Relaxed structures: amorphous Zn39Ga33In28 oxide

A learned potential made each cell by melting and quenching, and DFT then relaxed it at 0 K.

A cell of the glass, with its volume free (Ga14In12O56Zn17), relaxed in r2SCAN+rVV10:
99
Lattice="10.6917 0 0 0 10.6917 0 0 0 10.6917" pbc="T T T"
Zn 10.374 0.929 0.021
O 8.685 4.228 0.262
O 3.68 2.92 0.37
In 2.11 4.302 0.351
In 7.716 2.234 0.537
O 0.042 7.113 0.693
Zn 2.442 1.488 0.842
Ga 10.001 5.342 0.967
O 8.382 8.611 1.039
O 2.426 8.704 1.288
O 9.157 1.055 1.594
In 5.069 4.024 1.615
In 4.448 9.75 1.575
O 3.427 5.316 1.659
O 6.449 10.355 1.663
O 0.542 4.26 1.892
In 7.033 7.109 1.875
O 6.417 2.458 2.121
O 5.006 7.838 2.104
Ga 0.885 8.041 2.063
O 1.355 1.496 2.383
O 8.971 5.873 2.524
Zn 10.354 2.392 2.599
O 6.342 5.259 2.729
Ga 3.676 6.771 2.705
In 8.352 9.936 2.656
O 4.047 0.313 3.204
O 10.344 8.828 3.2
O 1.877 6.979 3.265
Ga 5.368 1.633 3.368
O 4.071 3.044 3.355
Ga 7.909 4.63 3.532
Zn 0.871 5.198 3.5
O 8.969 3.145 3.767
O 7.557 7.863 3.808
In 2.332 1.944 4.128
Zn 9.325 7.148 4.152
O 4.123 6.369 4.545
Zn 3.86 4.435 4.644
Zn 0.596 9.77 4.55
O 8.225 10.549 4.599
O 1.808 4.002 4.789
O 0.573 1.007 4.908
O 6.276 1.83 4.94
Zn 8.261 1.794 4.937
O 10.646 6.051 5.005
Zn 3.905 10.162 5.049
O 5.405 9.062 5.247
O 7.448 5.262 5.285
In 6.075 7.032 5.289
Zn 2.285 7.199 5.252
O 2.303 9.117 5.428
O 3.576 1.302 5.731
Ga 6.988 9.829 5.767
Ga 0.739 4.729 6.215
O 4.584 3.909 6.338
O 10.531 9.467 6.436
Ga 5.363 2.198 6.52
Ga 10.589 0.667 6.593
O 7.534 8.168 6.594
O 9.003 1.463 6.75
Ga 7.991 4.456 6.874
O 1.906 6.18 6.887
O 9.851 4.174 7.093
O 6.522 0.251 7.194
Zn 1.702 9.464 7.267
Zn 2.592 1.891 7.374
Zn 9.246 8.542 7.417
O 6.947 2.993 7.454
O 5.018 6.781 7.512
O 1.759 3.644 7.618
In 3.646 5.095 7.644
O 1.236 0.622 7.873
O 4.39 1.646 8.127
Ga 7.747 1.409 8.161
O 7.68 5.635 8.252
In 6.8 7.585 8.543
Zn 5.147 10.606 8.624
In 10.652 3.213 8.822
O 10.059 7.461 8.764
In 1.167 6.604 8.897
O 2.31 8.507 8.854
O 8.223 9.187 9.143
Zn 4.063 7.549 9.162
O 9.088 1.884 9.448
O 3.086 5.832 9.529
O 5.35 8.944 9.522
Zn 4.986 2.394 9.741
O 6.608 1.038 9.77
Ga 7.353 5.029 9.943
O 0.413 4.964 9.956
Ga 9.607 8.427 10.317
O 1.031 2.31 10.383
O 6.14 3.758 10.41
Ga 2.029 9.565 10.368
O 6.759 6.658 10.527
O 0.214 9.801 10.528
O 3.427 0.065 10.628
Zn 7.025 9.858 10.563

A cell of the glass, with its volume free (Ga14In12O56Zn17), relaxed in r2SCAN+rVV10:
99
Lattice="10.7526 0 0 0 10.7526 0 0 0 10.7526" pbc="T T T"
O 3.329 6.768 0.127
O 2.237 9.692 0.233
O 7.247 10.351 0.236
In 1.046 2.743 0.353
In 8.802 3.883 0.359
Zn 9.794 7.351 0.47
Zn 4.205 10.506 0.518
O 5.808 5.782 0.657
O 7.25 2.631 0.819
O 7.963 7.779 0.894
O 1.912 4.572 0.986
O 0.743 7.013 1.199
O 4.414 3.006 1.444
Ga 1.058 10.633 1.434
In 2.642 8.095 1.591
O 10.176 2.923 1.68
In 3.998 5.132 1.684
O 2.032 1.422 1.772
O 9.936 10.561 1.808
O 8.564 5.328 1.863
Ga 7.023 6.337 1.949
O 4.211 9.582 2.153
Zn 6.445 3.144 2.418
Zn 8.528 9.076 2.37
Zn 1.104 5.619 2.534
Ga 3.302 2.3 2.803
O 2.973 6.519 2.935
O 1.647 9.548 2.933
In 9.685 1.493 3.118
O 5.689 4.802 3.064
Zn 5.774 9.096 3.201
O 7.323 10.321 3.298
O 6.659 7.384 3.411
Zn 9.107 4.554 3.524
O 9.475 7.886 3.642
O 8.116 2.803 3.675
O 2.743 3.799 3.662
Ga 3.176 10.194 3.936
O 4.069 1.085 3.987
O 0.099 5.14 4.103
Zn 0.293 8.811 4.166
O 0.294 2.217 4.543
O 4.299 8.842 4.637
O 9.949 10.471 4.639
Zn 3.401 7.015 4.746
Ga 1.264 3.734 4.757
Ga 5.732 4.92 4.894
Ga 8.107 10.356 4.956
O 7.626 5.211 5.102
In 8.162 7.214 5.097
O 1.572 7.699 5.373
O 2.106 10.479 5.525
O 5.787 3.222 5.669
Zn 0.427 0.744 5.779
Zn 4.651 1.659 5.818
In 7.834 3.031 5.768
O 4.45 5.825 5.855
O 7.278 8.945 5.88
Zn 0.468 6.176 5.988
O 8.055 1.004 6.138
Zn 5.386 9.125 6.211
O 1.486 4.592 6.362
Ga 2.133 8.997 6.615
O 3.252 2.525 6.813
O 9.572 6.929 6.813
O 5.522 0.21 7.136
O 9.212 3.707 7.099
In 3.407 4.582 7.296
O 3.811 8.766 7.397
O 0.329 1.452 7.582
Zn 7.539 0.049 7.706
O 0.757 9.044 7.854
Ga 2.067 1.887 8.037
Zn 9.21 5.341 8.145
Ga 9.741 2.47 8.345
O 2.47 6.208 8.325
Ga 9.916 8.134 8.348
O 2.578 0.155 8.485
O 8.322 9.192 8.532
Ga 4.38 10.538 8.526
O 6.077 6.996 8.795
O 4.786 4.329 8.989
In 4.038 7.393 9.008
O 8.373 1.368 9.053
O 10.261 6.514 9.377
Ga 1.186 10.017 9.436
O 2.343 3.021 9.452
O 7.888 4.811 9.47
Ga 6.18 5.327 9.624
O 10.366 3.591 9.702
O 4.854 9.23 9.813
O 4.782 1.087 9.951
In 6.891 8.546 9.978
In 1.449 5.871 10.125
O 10.38 9.023 10.124
Zn 4.146 2.932 10.195
O 0.437 0.767 10.379
Zn 6.651 1.345 10.381
In 9.206 10.725 10.473

A cell of the glass, with its volume free (Ga14In12O55Zn16), relaxed in r2SCAN+rVV10:
97
Lattice="10.9521 0 0 0 10.9521 0 0 0 10.9521" pbc="T T T"
Zn 2.759 5.709 0.119
Zn 4.339 8.275 0.091
O 2.336 8.076 0.258
O 5.975 0.176 0.523
O 2.927 3.722 0.537
Zn 9.341 9.586 0.557
O 10.241 0.377 0.666
O 0.852 5.8 0.688
O 4.574 6.425 0.69
O 10.339 7.97 0.757
In 3.669 0.138 1.282
Ga 7.06 1.497 1.339
O 7.716 8.777 1.277
Ga 1.007 7.496 1.503
O 4.483 9.272 1.739
O 7.036 5.964 1.894
Ga 6.3 9.717 1.999
O 1.742 10.711 2.051
Ga 0.192 0.812 2.173
O 6.335 2.743 2.44
In 2.836 3.042 2.419
Zn 5.141 6.857 2.555
O 0.779 2.473 2.702
O 7.249 0.205 2.824
Zn 7.87 7.498 2.763
O 3.954 1.404 2.896
Zn 6.645 4.477 3.14
O 1.238 7.833 3.238
O 6.022 8.403 3.486
O 10.435 10.816 3.616
Zn 5.789 1.423 3.838
O 5.037 5.436 3.83
In 1.568 9.751 3.843
O 2.426 4.375 3.885
In 0.59 3.574 4.497
O 7.997 4.431 4.468
O 10.801 5.501 4.53
O 8.466 7.365 4.626
In 8.611 10.924 4.558
Zn 1.061 6.917 4.929
Ga 3.69 5.181 4.989
O 3.281 8.974 5.037
Ga 5.137 9.179 4.975
Ga 9.111 5.708 5.133
O 4.927 0.189 5.23
O 7.318 1.517 5.249
O 7.107 9.808 5.511
Zn 3.202 0.772 5.713
O 10.11 2.708 5.73
O 1.479 10.62 5.688
O 1.928 2.243 5.874
O 2.663 6.404 5.865
Ga 7.456 8.094 6.028
In 8.01 3.217 6.15
O 5.616 7.862 6.331
In 0.119 1.029 6.462
O 4.013 4.136 6.497
O 9.549 10.618 6.522
Zn 6.414 0.414 6.597
O 0.755 8.102 6.587
Ga 2.369 9.164 6.704
O 9.012 5.1 6.931
Ga 2.543 3.32 7.257
O 6.458 3.474 7.463
O 1.055 4.39 7.521
O 8.438 7.87 7.541
O 3.166 10.753 7.574
Zn 10.278 3.726 7.727
Zn 5.197 4.867 7.83
In 1.839 6.278 7.776
In 10.101 9.046 7.816
Zn 5.07 7.75 8.173
O 8.941 2.471 8.3
Zn 8.139 6.129 8.324
O 2.968 8.074 8.278
O 6.284 0.559 8.49
O 0.5 1.583 8.52
O 3.183 2.327 8.697
O 6.183 6.215 8.81
Ga 2.034 0.631 8.913
O 0.804 9.974 8.912
Zn 4.572 10.72 8.969
O 3.314 5.222 9.125
O 0.322 7.167 9.131
In 6.969 2.483 9.17
Ga 1.62 8.52 9.61
O 5.395 9.012 9.6
O 8.902 10.06 9.551
In 9.731 1.082 9.725
Ga 3.822 3.55 9.93
Zn 7.003 10.111 9.885
O 8.677 5.741 10.157
O 3.13 0.073 10.278
O 5.645 3.726 10.254
Ga 10.309 6.426 10.617
O 8.087 1.974 10.858
In 6.492 5.641 10.872

A cell of the glass, with its volume free (Ga14In12O56Zn17), relaxed in r2SCAN+rVV10:
99
Lattice="10.7777 0 0 0 10.7777 0 0 0 10.7777" pbc="T T T"
O 5.015 3.083 0.113
Ga 10.166 6.252 0.087
Zn 8.335 8.979 0.091
O 7.912 2.382 0.235
O 2.874 0.11 0.286
Ga 1.762 3.543 0.265
O 2.754 5.265 0.343
O 0.134 4.471 0.569
Ga 4.661 4.912 0.652
O 3.877 7.599 0.799
In 4.478 1.203 0.907
O 6.562 5.25 1.059
In 5.601 8.562 1.422
Zn 6.774 3.308 1.456
O 0.23 10.392 1.546
O 2.674 2.623 1.633
Ga 2.722 6.452 1.839
O 7.446 9.658 1.832
O 9.613 6.5 1.857
Zn 10.369 8.317 1.938
In 2.297 9.845 1.955
O 5.917 1.654 2.41
O 1.606 7.895 2.352
O 4.3 5.182 2.479
O 4.389 10.062 2.482
Ga 7.337 0.492 2.71
Ga 2.931 3.873 2.96
O 1.744 5.256 2.96
Zn 10.597 5.365 2.983
O 8.9 1.41 3.098
Zn 6.222 5.628 3.095
O 6.087 7.562 3.241
O 6.988 3.833 3.453
In 10.469 0.073 3.725
Zn 7.716 8.601 3.7
O 9.674 8.887 3.733
O 1.694 10.143 4.001
Ga 8.566 3.016 4.069
O 10.155 3.828 4.091
Zn 5.497 2.859 4.38
O 6.998 10.44 4.411
In 4.848 10.28 4.481
O 3.593 3.406 4.555
In 1.509 8.011 4.567
O 0.058 6.517 4.776
O 3.289 7.019 4.98
Zn 5.298 7.436 5.094
O 4.939 1.28 5.447
O 5.571 5.511 5.45
O 7.548 7.695 5.546
Zn 9.529 7.668 5.453
O 7.837 2.422 5.658
Zn 10.619 4.802 5.694
O 9.94 0.184 5.786
In 3.366 5.113 5.923
In 7.933 0.397 6.233
O 4.773 9.087 6.155
O 8.64 4.995 6.54
Ga 3.568 1.766 6.567
O 1.352 8.665 6.622
O 1.759 1.35 6.656
O 1.347 4.485 6.799
Ga 6.785 5.454 6.799
Zn 0.748 10.458 6.768
O 4.026 3.47 7.035
Zn 3.187 8.141 6.993
Ga 8.166 3.17 7.361
Ga 7.695 8.116 7.357
O 9.509 7.795 7.489
O 7.22 9.817 7.676
O 3.369 6.35 7.78
In 1.004 2.699 8
O 6.656 4.026 8.018
O 7.696 1.506 8.105
Zn 9.578 5.804 8.084
O 6.796 6.755 8.138
O 9.831 3.394 8.237
O 4.006 0.984 8.257
In 5.329 10.156 8.334
Zn 1.949 5.399 8.615
Zn 0.169 8.324 8.748
O 3.757 8.917 8.815
In 4.776 3.501 8.873
O 0.77 10.197 8.985
O 0.395 6.337 9.167
Zn 2.661 10.54 9.195
O 2.44 3.535 9.281
Zn 3.998 7.152 9.586
O 5.113 5.535 9.719
Ga 7.536 0.968 9.858
O 8.683 5.452 9.892
Ga 6.914 6.116 10.067
O 0.434 2.004 10.219
O 8.968 10.666 10.196
O 5.909 0.183 10.286
In 9.515 3.372 10.319
Ga 10.755 0.209 10.544
O 6.768 7.913 10.572
O 10.101 8.17 10.667

A cell of the glass, with its volume free (Ga14In12O55Zn16), relaxed in r2SCAN+rVV10:
97
Lattice="10.5579 0 0 0 10.5579 0 0 0 10.5579" pbc="T T T"
Zn 8.491 2.636 0.099
O 0.179 7.317 0.076
Zn 2.734 0.156 0.206
Zn 10.023 5.414 0.513
O 5.443 7.191 0.547
O 3.29 8.995 0.729
O 9.547 10.093 0.788
O 4.298 1.238 0.94
Ga 1.14 2.502 0.853
In 8.233 8.467 0.934
O 6.965 1.888 1.041
Zn 4.379 5.508 0.971
Zn 5.358 3.027 1.248
O 8.27 6.304 1.336
In 1.862 7.422 1.336
O 9.936 2.97 1.417
O 6.493 9.813 1.513
O 1.392 0.861 2.001
O 2.458 3.277 2.027
In 4.828 8.569 2.139
O 0.653 5.623 2.232
O 5.286 4.633 2.468
Ga 6.92 0.759 2.584
In 3.309 1.278 2.824
Zn 7.222 5.495 2.776
In 10.34 10.28 2.768
O 3.27 7.144 2.936
O 1.03 8.588 2.924
O 8.795 8.62 3.015
Ga 9.271 2.906 3.135
O 8.643 1.102 3.302
Ga 1.528 4.285 3.263
O 6.011 7.336 3.399
O 7.694 3.718 3.465
In 10.166 7.005 3.475
O 5.515 1.53 3.633
O 3.678 9.739 3.655
In 4.542 5.886 3.994
O 0.127 3.432 4.199
O 8.41 6.345 4.252
Ga 2.333 8.264 4.342
Ga 7.425 8.054 4.36
O 6.874 9.904 4.431
O 2.878 4.676 4.592
O 2.636 1.861 4.667
O 1.078 6.849 4.904
O 10.047 10.218 4.934
Zn 5.069 10.446 4.859
In 6.375 3.078 4.955
Ga 8.315 0.287 5.171
O 5.956 5.137 5.376
O 3.637 7.372 5.741
Ga 3.172 3.208 5.765
Zn 2.181 0.533 5.872
O 7.701 1.824 6.001
Zn 8.063 5.762 6.017
O 1.724 9.232 6.036
Zn 10.536 3.041 6.143
O 7.196 7.622 6.235
O 4.833 2.758 6.394
In 2.019 5.842 6.406
O 4.05 10.42 6.486
O 9.117 4.293 6.701
Ga 10.475 10.046 6.747
O 1.738 3.702 6.843
In 5.394 6.532 6.914
O 0.642 1.264 6.967
O 8.451 10.154 7.01
Ga 3.39 8.763 7.108
O 3.749 5.346 7.748
Zn 4.729 0.976 7.85
Ga 7.721 1.168 7.878
Zn 7.122 8.812 7.956
O 6.774 5.437 8.088
O 0.875 6.221 8.071
O 5.041 8.23 8.052
Ga 8.161 4.125 8.221
O 6.909 2.779 8.418
In 4.994 3.755 8.435
Zn 1.66 2.36 8.478
O 10.447 9.348 8.478
O 6.293 0.146 8.683
O 2.506 8.549 8.714
O 3.623 2.175 8.782
Ga 0.801 7.81 8.952
O 9.065 1.464 9.163
Zn 2.088 5.14 9.237
O 7.784 7.938 9.546
Ga 10.192 0.136 9.751
Zn 4.084 7.82 9.765
O 1.119 3.673 9.926
O 8.66 4.507 9.943
O 1.248 1.038 9.976
In 6.994 6.051 10.15
O 5.507 4.374 10.36
Zn 5.933 0.49 10.54
O 2.938 6.231 10.549

A cell of the glass, with its volume free (Ga14In12O56Zn17), relaxed in r2SCAN+rVV10:
99
Lattice="10.675 0 0 0 10.675 0 0 0 10.675" pbc="T T T"
O 3.453 5.182 0.106
O 5.568 7.44 0.118
O 1.42 2.587 0.448
O 2.465 7.759 0.631
Zn 4.281 0.56 0.699
In 6.929 1.852 0.66
In 9.344 5.825 0.754
Zn 1.725 4.609 0.906
O 0.004 9.904 1.041
Ga 8.849 10.064 1.043
Zn 10.246 2.284 1.102
O 6.123 3.714 1.06
Zn 4.033 6.738 1.268
Ga 5.974 8.893 1.279
O 8.711 1.216 1.408
Ga 0.994 8.445 1.547
O 9.612 3.987 1.74
O 2.767 0.109 1.765
O 7.543 6.255 1.851
O 5.735 0.854 2.026
Ga 2.157 1.826 2.045
O 10.51 7.043 2.02
O 7.634 9.153 2.045
O 3.647 2.695 2.634
Ga 6.616 4.761 2.555
O 4.73 8.529 2.601
O 1.622 4.804 2.793
O 4.914 5.726 2.771
O 0.585 1.902 2.991
O 1.527 8.659 3.322
Ga 5.154 1.753 3.525
Zn 8.316 6.85 3.516
In 3.245 9.72 3.559
In 10.281 3.776 3.689
In 3.516 4.467 3.768
In 1.004 6.635 3.838
O 5.841 3.428 3.941
Zn 7.503 9.608 3.946
O 7.964 4.823 4.026
In 4.993 7.199 4.355
Zn 0.054 0.811 4.487
O 6.457 0.463 4.624
O 3.883 0.809 4.645
O 9.782 7.203 4.742
O 6.984 7.872 4.721
O 9.291 10.17 4.669
O 2.924 6.423 4.754
O 9.654 2.446 5.184
O 0.477 4.939 5.215
Ga 6.752 4.345 5.43
O 4.106 8.859 5.395
In 7.989 1.376 5.619
O 3.18 3.542 5.58
Ga 9.941 8.784 5.742
O 5.445 5.66 5.77
Ga 2.874 1.795 5.915
O 1.244 0.968 6.036
Zn 5.184 10.372 5.974
Zn 9.628 5.692 6.097
O 1.034 8.74 6.235
Zn 2.731 7.729 6.374
Zn 2.005 4.801 6.478
O 6.722 2.807 6.608
Zn 7.213 7.187 6.585
O 7.891 5.258 6.764
O 8.774 8.321 7.143
O 8.946 0.645 7.278
Zn 10.536 1.86 7.323
O 3.676 1.346 7.54
Zn 1.699 10.014 7.513
Zn 4.759 5.62 7.593
O 2.877 6.155 7.653
O 6.162 10.24 7.654
O 10.459 6.079 7.826
O 1.54 3.58 8.004
Zn 5.307 2.177 8.07
O 6.093 7.126 8.236
In 7.664 3.793 8.346
O 3.137 8.784 8.277
Ga 7.694 0.227 8.527
O 9.63 3.147 8.567
Ga 9.678 7.614 8.588
O 0.988 0.704 8.708
O 5.391 4.151 8.712
Ga 0.132 4.523 8.766
In 5.077 8.896 8.888
O 0.519 8.474 9.123
O 6.956 1.844 9.246
In 2.385 2.12 9.198
In 2.066 7.084 9.372
Zn 10.672 10.219 9.78
Ga 6.985 6.635 9.883
O 8.672 10.159 9.865
O 7.839 5.014 9.984
O 8.641 7.471 10.105
O 4.18 2.171 10.232
O 0.582 5.491 10.281
Ga 4.764 3.957 10.485
O 5.587 10.068 10.541
